Relaxed surfaces of LiGe2As3 (Cc)

Miller indices refer to the conventional cell with roughly a = 7.0 Å, b = 12.1 Å, c = 7.0 Å, beta = 109.3°. A slab's termination, or an adsorbate's site, needn't be the most stable one. Unless it was free, the lattice is the bulk crystal's, which may come from another functional.

A (010) slab with H added as an adsorbate (12 As, 8 Ge, 1 H and 4 Li atoms), relaxed in RPBE with the first 16 atoms held:
25
Lattice="6.9916 0 0 2.1846 6.7228 0 0 0 24.7341" pbc="T T F"
As 3.535 2.718 5.668
As 8.104 5.903 5.894
Li 3.518 0.149 6.044
Ge 1.391 3.555 6.358
As 6.861 2.458 7.93
Ge 4.415 3.241 7.911
As 4.518 5.806 8.027
Ge 9.103 6.623 8.017
As 3.4 2.506 10.015
Ge 3.429 0.073 10.081
Li 8.022 3.265 10.083
As 7.953 5.818 10.123
As 4.457 5.818 12.111
Ge 6.925 0.073 12.153
As 6.896 2.506 12.219
Li 4.526 3.265 12.151
As 8.015 5.771 14.208
Ge 5.644 6.664 14.15
As 3.422 2.472 14.303
Ge 7.921 3.18 14.337
As 4.381 5.723 16.131
Li 6.928 0.244 16.231
Ge 4.718 3.259 16.294
As 7.073 2.761 16.606
H 5.505 6.059 17.12

A (010) slab with H added as an adsorbate (12 As, 8 Ge, 1 H and 4 Li atoms), relaxed in RPBE with the first 16 atoms held:
25
Lattice="6.9916 0 0 2.1846 6.7228 0 0 0 24.7341" pbc="T T F"
As 3.535 2.718 5.668
As 8.104 5.903 5.894
Li 3.518 0.149 6.044
Ge 1.391 3.555 6.358
As 6.861 2.458 7.93
Ge 4.415 3.241 7.911
As 4.518 5.806 8.027
Ge 9.103 6.623 8.017
As 3.4 2.506 10.015
Ge 3.429 0.073 10.081
Li 8.022 3.265 10.083
As 7.953 5.818 10.123
As 4.457 5.818 12.111
Ge 6.925 0.073 12.153
As 6.896 2.506 12.219
Li 4.526 3.265 12.151
As 3.391 2.472 14.212
As 8 5.803 14.203
Ge 5.566 6.645 14.237
Ge 7.938 3.21 14.331
Li 7.007 0.146 16.227
Ge 4.638 3.373 16.186
As 4.673 5.837 16.358
As 7.003 2.774 16.544
H 3.919 2.938 17.504

A (010) slab (12 As, 8 Ge and 4 Li atoms), relaxed in RPBE with the first 16 atoms held:
24
Lattice="6.9916 0 0 2.1846 6.7228 0 0 0 24.7341" pbc="T T F"
As 3.535 2.718 5.668
As 8.104 5.903 5.894
Li 3.518 0.149 6.044
Ge 1.391 3.555 6.358
As 6.861 2.458 7.93
Ge 4.415 3.241 7.911
As 4.518 5.806 8.027
Ge 9.103 6.623 8.017
As 3.4 2.506 10.015
Ge 3.429 0.073 10.081
Li 8.022 3.265 10.083
As 7.953 5.818 10.123
As 4.457 5.818 12.111
Ge 6.925 0.073 12.153
As 6.896 2.506 12.219
Li 4.526 3.265 12.151
As 8.013 5.806 14.207
Ge 5.607 6.626 14.216
As 3.364 2.462 14.308
Ge 7.908 3.241 14.323
Ge 4.882 3.561 15.879
Li 7.016 0.155 16.184
As 4.61 5.91 16.342
As 7.026 2.719 16.566

A (021) slab (18 As, 12 Ge and 6 Li atoms), relaxed in r2SCAN+rVV10 with the first 14 atoms held:
36
Lattice="6.8713 0 0 1.32 8.8882 0 0 0 27.2139" pbc="T T F"
Li 6.943 0.585 11.311
As 3.48 3.898 11.466
Ge 5.857 4.506 11.928
As 2.419 7.446 12.267
Ge 4.631 8.156 12.743
As 6.913 2.54 12.756
Ge 2.254 3.058 13.437
As 5.858 6.239 13.698
As 3.519 1.14 14.332
Ge 1.363 6.735 14.278
Li 5.885 1.706 14.836
As 2.462 4.755 15.212
Li 4.828 5.291 15.748
As 1.364 8.605 15.903
As 6.881 8.666 7.345
As 4.813 2.13 7.751
Ge 6.996 3.482 7.902
As 3.473 6.678 8.036
Ge 2.261 8.642 8.259
Ge 5.612 7.265 9.021
As 1.258 1.771 9.41
As 6.829 5.234 9.778
Ge 3.648 1.968 9.902
Li 2.369 5.892 10.269
As 5.91 8.842 10.852
Ge 2.433 0.226 16.332
As 5.894 3.44 16.889
Ge 1.366 3.966 17.299
As 4.831 7.22 17.344
Ge 7.164 7.618 17.916
As 2.507 1.891 18.203
Ge 5.003 1.89 18.32
Li 3.933 5.182 18.496
As 1.345 5.693 19.01
Li 2.951 8.252 19.152
As 5.974 0.315 19.753

A (010) slab (12 As, 8 Ge and 4 Li atoms), relaxed in r2SCAN+rVV10:
24
Lattice="6.8052 0 0 2.1362 6.5308 0 0 0 24.4572" pbc="T T F"
As 3.473 2.616 6.908
Li 3.341 0.066 7.139
As 7.897 5.769 7.128
Ge 1.379 3.466 7.562
As 6.701 2.406 9.115
Ge 4.316 3.148 9.108
As 4.416 5.651 9.204
Ge 8.871 6.449 9.216
Ge 3.341 0.072 11.216
As 3.304 2.447 11.154
Li 7.794 3.174 11.228
As 7.756 5.647 11.264
Ge 6.744 0.072 13.241
Li 4.392 3.174 13.229
As 4.353 5.647 13.194
As 6.706 2.447 13.303
Ge 5.469 6.449 15.242
As 3.298 2.406 15.342
Ge 7.718 3.148 15.35
As 7.819 5.651 15.254
Ge 4.781 3.466 16.896
Li 6.744 0.066 17.318
As 4.494 5.769 17.33
As 6.876 2.616 17.549

A (021) slab (18 As, 12 Ge and 6 Li atoms), relaxed in r2SCAN+rVV10 with the first 12 atoms held:
36
Lattice="6.8713 0 0 1.32 8.8882 0 0 0 26.8338" pbc="T T F"
Li 4.828 5.291 11.466
As 1.364 8.605 11.621
Ge 2.421 0.325 12.083
As 5.855 3.264 12.422
Ge 1.196 3.975 12.899
As 4.797 7.247 12.911
Ge 7.009 7.765 13.592
As 2.422 2.057 13.853
Ge 4.799 2.554 14.433
As 1.404 5.847 14.487
Li 3.77 6.413 14.991
As 5.897 0.573 15.367
As 3.399 4.583 7.366
Li 7.605 8.851 7.42
Ge 5.76 4.618 8.013
As 2.792 6.971 7.951
As 6.834 2.504 8.245
Ge 4.99 8.21 8.185
Ge 2.154 3.101 9.096
As 6.047 6.412 9.611
As 3.404 1.107 9.941
Ge 1.563 6.676 10.092
Li 5.814 1.747 10.487
As 2.479 4.627 10.975
As 4.899 4.396 15.944
Li 1.239 1.637 15.975
Ge 7.22 4.956 16.552
As 3.484 8.396 16.832
Ge 5.806 8.765 17.345
As 1.609 3.33 17.838
Ge 4.052 3.542 18.032
Ge 2.816 6.591 18.144
As 6.73 6.631 18.326
Li 0.601 1.157 18.708
As 4.889 1.515 19.062
As 4.681 5.593 19.373

A (11-1) slab (18 As, 12 Ge and 6 Li atoms), relaxed in r2SCAN+rVV10 with the first 12 atoms held:
36
Lattice="6.9978 0 0 2.3348 7.6811 0 0 0 28.065" pbc="T T F"
Ge 3.94 0.963 12.071
Li 5.142 4.692 12.29
As 1.587 1.543 12.539
As 2.771 5.379 12.547
Ge 2.684 7.489 13.839
Ge 1.675 3.601 13.914
As 5.032 0.506 14.234
As 6.454 4.348 14.348
Ge 5.246 2.634 15.457
Li 6.187 6.443 15.552
As 3.865 7.203 15.886
As 2.911 3.219 15.994
Li 6.06 0.596 7.309
As 3.481 0.94 7.287
As 4.948 4.725 7.54
Ge 6.84 3.228 7.632
Ge 3.706 2.873 8.747
Ge 5.078 6.869 8.826
As 1.487 3.857 9.203
As 2.839 7.61 9.299
Ge 8.582 5.954 10.441
Li 7.248 2.061 10.499
As 4.884 2.748 10.836
As 6.237 6.454 10.972
Ge 2.899 5.4 17.093
Li 1.898 1.455 17.413
As 6.469 2.119 17.479
As 7.533 5.894 17.671
Ge 5.423 0.377 18.875
Ge 6.359 4.062 18.975
As 4.052 5.048 19.279
As 3.358 1.342 19.639
Ge 4.088 7.416 19.809
Li 2.501 3.492 20.721
As 6.776 0.663 20.904
As 6.987 3.088 21.123

A (110) slab (12 As, 8 Ge and 4 Li atoms), relaxed in r2SCAN+rVV10 with the first 8 atoms held:
24
Lattice="6.8052 0 0 1.0681 6.9158 0 0 0 25.0749" pbc="T T F"
As 3.355 1.957 10.956
Ge 4.457 4.129 11.217
As 6.809 3.854 11.944
Li 1.005 6.098 12.288
As 3.309 5.502 12.787
Li 3.34 0.765 13.136
As 5.643 0.68 13.909
Ge 6.792 2.748 14.182
As 2.978 1.732 7.181
Li 5.467 3.277 7.531
As 1.432 3.431 7.968
Ge 2.356 6.062 7.967
As 4.528 5.338 9.038
Ge 4.313 0.746 9.104
As 6.721 0.274 9.84
Ge 1.081 2.431 10.173
As 2.351 2.382 14.853
Ge 3.46 4.586 14.984
As 5.751 4.229 15.851
Ge 6.839 6.46 15.98
Ge 2.479 0.947 16.813
As 2.283 5.795 16.844
Li 5.484 2.712 17.848
As 4.515 0.377 17.911

A (110) slab (12 As, 8 Ge and 4 Li atoms), relaxed in r2SCAN+rVV10 with the first 8 atoms held:
24
Lattice="6.8052 0 0 1.0681 6.9158 0 0 0 25.0749" pbc="T T F"
As 3.355 1.957 10.956
Ge 4.457 4.129 11.217
As 6.809 3.854 11.944
Li 1.005 6.098 12.288
As 3.309 5.502 12.787
Li 3.34 0.765 13.136
As 5.643 0.68 13.909
Ge 6.792 2.748 14.182
As 2.822 1.551 7.171
Li 5.525 3.246 7.609
As 1.429 3.366 7.928
Ge 2.398 6.172 7.98
As 4.532 5.325 9.034
Ge 4.312 0.723 9.111
As 6.737 0.295 9.852
Ge 1.083 2.447 10.179
As 2.348 2.363 14.842
Ge 3.436 4.572 14.989
As 5.736 4.231 15.841
Ge 6.828 6.462 15.988
As 2.278 5.8 16.837
Ge 2.424 1 16.883
Li 5.618 2.658 17.829
As 4.501 0.384 17.906

A (13-1) slab (24 As, 16 Ge and 8 Li atoms), relaxed in r2SCAN+rVV10 with the first 24 atoms held:
48
Lattice="8.0281 0 0 1.9226 10.3015 0 0 0 24.9831" pbc="T T F"
As 1.935 0.402 10.306
As 8.003 3.883 10.365
As 1.964 7.425 10.417
As 5.978 7.414 10.402
As 6.024 0.564 10.521
As 3.914 4.04 10.583
Li 1.987 2.695 11.21
Ge 5.905 2.923 11.229
Ge 7.997 6.184 11.203
Ge 5.848 9.753 11.178
Ge 3.983 6.292 11.35
Li 1.931 9.703 11.401
As 7.928 6.241 13.582
As 5.968 9.722 13.641
As 2.02 2.951 13.678
As 6.034 2.962 13.693
As 3.989 6.403 13.797
As 1.879 9.879 13.859
Ge 4.04 1.722 14.48
Ge 1.89 5.291 14.454
Li 7.98 8.534 14.486
Ge 3.869 8.762 14.505
Ge 8.054 1.83 14.626
Li 6.001 5.241 14.677
As 3.889 8.431 6.797
As 4.028 1.709 7.04
As 8.036 1.687 7.056
As 1.97 5.018 7.085
As 7.941 8.514 7.229
Ge 7.699 4.12 7.849
Li 5.885 7.085 7.823
Ge 2.02 0.265 7.899
Ge 1.992 7.411 7.944
As 4.136 4.09 8.023
Ge 6.056 0.512 8.05
Li 1.89 2.762 8.745
As 4.084 1.842 16.858
As 1.973 5.468 16.89
As 4.005 8.765 16.947
As 8.226 9.04 16.96
As 8.001 2.051 17.052
Ge 7.863 4.454 17.176
As 5.896 5.594 17.387
Li 2.061 0.826 17.728
Li 3.923 4.123 17.709
Ge 6.189 7.945 17.844
Ge 5.992 0.971 18.038
Ge 2.013 7.683 18.059
